Relaxed crystal structures

TiNbC2 (R-3m), relaxed in r2SCAN:
{"group": "R-3m", "cell": {"a": 3.12, "c": 15.244}, "sites": [["Ti", "3a", 0, 0, 0], ["Nb", "3b", 0, 0, 0.5], ["C", "6c", 0, 0, 0.2518]]}

Ti3NbO8 (P2/m), relaxed in r2SCAN:
{"group": "P2/m", "cell": {"a": 4.66, "b": 2.972, "c": 9.328, "beta": 90.54}, "sites": [["Ti", "1a", 0, 0, 0], ["Ti", "2n", 0.4954, 0.5, 0.7595], ["Nb", "1c", 0, 0, 0.5], ["O", "2m", 0.2992, 0, 0.6551], ["O", "2m", 0.3095, 0, 0.1496], ["O", "2n", 0.1914, 0.5, 0.9027], ["O", "2n", 0.2102, 0.5, 0.3973]]}

Ti3NbAl2C2 (P3m1), relaxed in r2SCAN:
{"group": "P3m1", "cell": {"a": 3.059, "c": 13.828}, "sites": [["Ti", "1a", 0, 0, 0], ["Ti", "1a", 0, 0, 0.3298], ["Ti", "1b", "1/3", "2/3", 0.4962], ["Nb", "1b", "1/3", "2/3", 0.8247], ["Al", "1a", 0, 0, 0.66], ["Al", "1b", "1/3", "2/3", 0.1653], ["C", "1c", "2/3", "1/3", 0.4126], ["C", "1c", "2/3", "1/3", 0.9184]]}

TiNbAlC (P-3m1), relaxed in r2SCAN:
{"group": "P-3m1", "cell": {"a": 3.078, "c": 13.867}, "sites": [["Ti", "2d", "1/3", "2/3", 0.0823], ["Nb", "2d", "1/3", "2/3", 0.4092], ["Al", "2d", "1/3", "2/3", 0.7541], ["C", "1a", 0, 0, 0], ["C", "1b", 0, 0, 0.5]]}

Ti5Nb5Ge6 (Amm2), relaxed in r2SCAN:
{"group": "Amm2", "cell": {"a": 5.303, "b": 13.208, "c": 7.677}, "sites": [["Ti", "2a", 0, 0, 0], ["Ti", "4d", 0, 0.1283, 0.3904], ["Ti", "4e", 0.5, 0.1289, 0.134], ["Nb", "2b", 0.5, 0, 0.5251], ["Nb", "8f", 0.2496, 0.1667, 0.7619], ["Ge", "2a", 0, 0, 0.644], ["Ge", "2b", 0.5, 0, 0.8838], ["Ge", "4d", 0, 0.1904, 0.0714], ["Ge", "4e", 0.5, 0.193, 0.4528]]}

Ti2NbAl (Cmcm), relaxed in r2SCAN:
{"group": "Cmcm", "cell": {"a": 6.051, "b": 9.497, "c": 4.663}, "sites": [["Ti", "8g", 0.2356, 0.0971, 0.25], ["Nb", "4c", 0, 0.3614, 0.25], ["Al", "4c", 0, 0.8361, 0.25]]}
